Relaxed structures: Im-3m Ta(110) on C2/c Bi2Se3O10(11-1)

10 cells of Ta(110) on 1 of Bi2Se3O10(11-1), with [1-15] along [1-10]; the film is strained by +2.9% and +1.0% in the plane and −2.1% along its normal. The learned potential PET-MAD placed the film on the substrate, for up to three pairs of terminations. DFT then relaxed up to 6 Å on each side of the interface, with the rest of the substrate held and the rest of the film rigid, and the same atoms of each slab alone.

The interface (Bi16O80Se24Ta50), relaxed in r2SCAN+rVV10:
170
Lattice="8.7064 0 0 -2.7447 9.1611 0 0 0 46.08" pbc="T T F"
O -0.617 7.768 6.612
O 3.881 4.089 7.149
Se -0.153 7.094 7.993
O 8.322 0.458 8.303
Se 2.84 3.784 8.395
Bi 6.091 4.336 8.446
O 2.741 2.093 8.512
O -0.5 3.213 8.749
O -1.616 6.415 8.746
O 6.015 1.93 8.832
Se 7.67 1.677 9.142
O 2.639 7.894 9.236
O -0.188 8.398 9.249
O 4.119 4.078 9.649
Bi 3.929 0.832 9.885
O 6.346 4.632 10.623
Bi -2.186 8.181 10.575
O 7.892 1.358 10.745
Se 2.817 7.259 10.737
O 2.124 5.792 11.03
O 4.417 6.98 11.08
Se -0.801 5 11.346
O 2.116 0.539 11.39
O 2.364 3.084 11.523
O -0.969 6.651 11.711
O 2.159 8.422 11.732
Bi 4.127 4.426 11.883
O 5.008 2.275 12.01
Se 1.57 1.883 12.416
O -1.144 4.235 12.811
O 6.046 8.645 12.892
Se 6.09 1.918 13.288
O 2.592 1.496 13.715
Bi 0.728 8.562 13.807
O 5.66 6.185 13.864
O 2.883 4.436 13.959
O 5.301 0.667 14.134
O 0.532 5.816 14.324
Se 5.635 7.838 14.314
O 5.596 3.21 14.385
O 2.742 7.121 14.566
O -0.129 2.677 14.754
Se 2.101 5.618 14.817
Bi 7.114 4.806 14.94
O -1.487 7.909 15.089
O 0.831 8.992 16.035
Bi 3.682 2.933 16.184
Se -0.012 2.122 16.307
O 2.219 5.062 16.37
O 8.053 0.618 16.558
O 5.199 4.529 16.74
O 1.557 1.923 16.8
Se 2.416 9.062 16.811
O 5.494 7.072 16.991
O -0.794 3.303 17.165
O 5.135 1.555 17.261
Bi -1.384 8.338 17.317
O -0.503 6.244 17.41
Se 4.705 5.822 17.837
O 1.954 8.22 18.217
O 3.295 3.468 18.333
Se 0.543 5.866 18.713
O 5.752 5.444 19.14
Bi 6.632 3.35 19.232
O 2.858 0.972 19.289
O 6.043 8.385 19.385
O -0.246 4.616 19.559
O 6.436 0.604 19.75
Se 2.832 2.626 19.739
O 0.049 7.159 19.81
O -0.06 1.909 19.992
Se 8.005 0.406 20.243
O 3.03 6.626 20.18
Bi 1.567 8.755 20.366
O 4.417 2.696 20.515
O 6.735 3.78 21.46
Bi -1.865 6.882 21.61
Se 3.147 6.07 21.732
O 5.378 9.011 21.796
O 2.506 4.567 21.983
Se -0.386 3.85 22.236
O 4.716 5.872 22.226
O -0.348 8.478 22.165
O 2.692 1.86 22.416
O 2.365 7.252 22.59
Bi 4.52 3.126 22.743
O -0.412 5.503 22.686
O 5.401 1.031 22.835
Se 1.903 0.61 23.262
O -0.795 3.019 23.645
O 6.457 7.42 23.751
Se 6.469 0.754 24.115
O 2.908 0.231 24.583
Bi 0.97 7.218 24.562
O 3.283 3.165 24.892
O 6.012 4.949 24.858
O 3.275 5.932 24.992
O 2.934 8.643 24.956
O 5.813 2.08 25.086
O 1.014 4.658 25.08
Se 6.167 6.621 25.24
Se 2.597 4.54 25.503
O -0.944 6.632 25.859
Bi 7.198 3.477 26.098
O 7.814 1.165 26.631
O 1.582 7.611 26.829
Bi 4.127 1.838 26.92
Se 3.053 8.604 27.149
Se 0.574 0.444 27.215
O 2.678 4.33 27.155
O 5.498 3.285 27.435
Bi 0.817 5.756 27.936
Se 5.241 6.222 28.602
O 0.281 0.28 29.122
O 3.538 1.25 29.195
O -0.192 7.545 29.201
O 2.909 8.497 29.158
O -0.945 4.766 29.287
O 6.69 2.036 29.421
O 1.074 2.942 29.391
Ta 6.159 3.784 30.285
Ta 2.81 2.746 30.44
Ta 4.783 8.146 30.392
Ta -0.627 9.133 30.424
Ta 5.243 0.942 30.458
Ta -0.308 1.784 30.458
Ta 3.776 5.393 30.514
Ta -1.569 6.46 30.461
Ta 1.584 7.253 30.465
Ta 0.583 4.538 30.645
Ta 4.611 3.054 32.647
Ta 5.488 5.809 32.69
Ta 3.228 7.649 32.726
Ta -2.283 8.575 32.692
Ta 3.671 0.328 32.759
Ta 6.881 1.206 32.805
Ta 1.381 2.151 32.777
Ta -0.984 3.966 32.766
Ta 2.32 4.88 32.79
Ta 0.013 6.743 32.76
Ta 5.299 0.689 34.999
Ta -0.199 1.605 34.999
Ta 3.009 2.521 34.999
Ta 6.217 3.437 34.999
Ta 0.719 4.353 34.999
Ta 3.927 5.27 34.999
Ta -1.571 6.186 34.999
Ta 1.637 7.102 34.999
Ta 4.845 8.018 34.999
Ta -0.653 8.934 34.999
Ta 3.695 0.232 37.324
Ta 6.903 1.148 37.324
Ta 1.405 2.064 37.324
Ta 4.613 2.98 37.324
Ta -0.885 3.896 37.324
Ta 2.323 4.812 37.324
Ta 5.531 5.728 37.324
Ta 0.032 6.644 37.324
Ta 3.24 7.561 37.324
Ta -2.258 8.477 37.324
Ta 5.297 0.687 39.478
Ta -0.201 1.603 39.478
Ta 3.007 2.519 39.478
Ta 6.215 3.435 39.478
Ta 0.717 4.351 39.478
Ta 3.925 5.268 39.478
Ta -1.573 6.184 39.478
Ta 1.635 7.1 39.478
Ta 4.843 8.016 39.478
Ta -0.656 8.932 39.478

The strained slab of Im-3m Ta(110) alone (Ta50), relaxed in r2SCAN+rVV10:
50
Lattice="8.7064 0 0 -2.7447 9.1611 0 0 0 22.4" pbc="T T F"
Ta 5.066 0.537 6.748
Ta -0.431 1.453 6.748
Ta 2.776 2.369 6.748
Ta 5.985 3.285 6.748
Ta 0.486 4.201 6.748
Ta 3.694 5.118 6.748
Ta -1.804 6.034 6.748
Ta 1.404 6.95 6.748
Ta 4.612 7.866 6.748
Ta -0.886 8.782 6.748
Ta 3.463 0.079 8.926
Ta 6.671 0.995 8.926
Ta 1.172 1.911 8.926
Ta 4.38 2.827 8.926
Ta -1.118 3.744 8.926
Ta 2.09 4.66 8.926
Ta 5.298 5.576 8.926
Ta -0.2 6.492 8.926
Ta 3.008 7.408 8.926
Ta -2.49 8.324 8.926
Ta 5.067 0.537 11.201
Ta -0.431 1.453 11.201
Ta 2.777 2.369 11.201
Ta 5.985 3.285 11.201
Ta 0.486 4.201 11.201
Ta 3.695 5.118 11.201
Ta -1.804 6.034 11.201
Ta 1.404 6.95 11.201
Ta 4.612 7.866 11.201
Ta -0.886 8.782 11.201
Ta 3.462 0.079 13.525
Ta 6.67 0.996 13.525
Ta 1.172 1.912 13.525
Ta 4.38 2.828 13.525
Ta -1.118 3.744 13.525
Ta 2.09 4.66 13.525
Ta 5.298 5.576 13.525
Ta -0.2 6.492 13.525
Ta 3.008 7.408 13.525
Ta -2.49 8.325 13.525
Ta 5.064 0.535 15.68
Ta -0.434 1.451 15.68
Ta 2.774 2.367 15.68
Ta 5.982 3.283 15.68
Ta 0.484 4.199 15.68
Ta 3.692 5.115 15.68
Ta -1.806 6.032 15.68
Ta 1.402 6.948 15.68
Ta 4.61 7.864 15.68
Ta -0.888 8.78 15.68
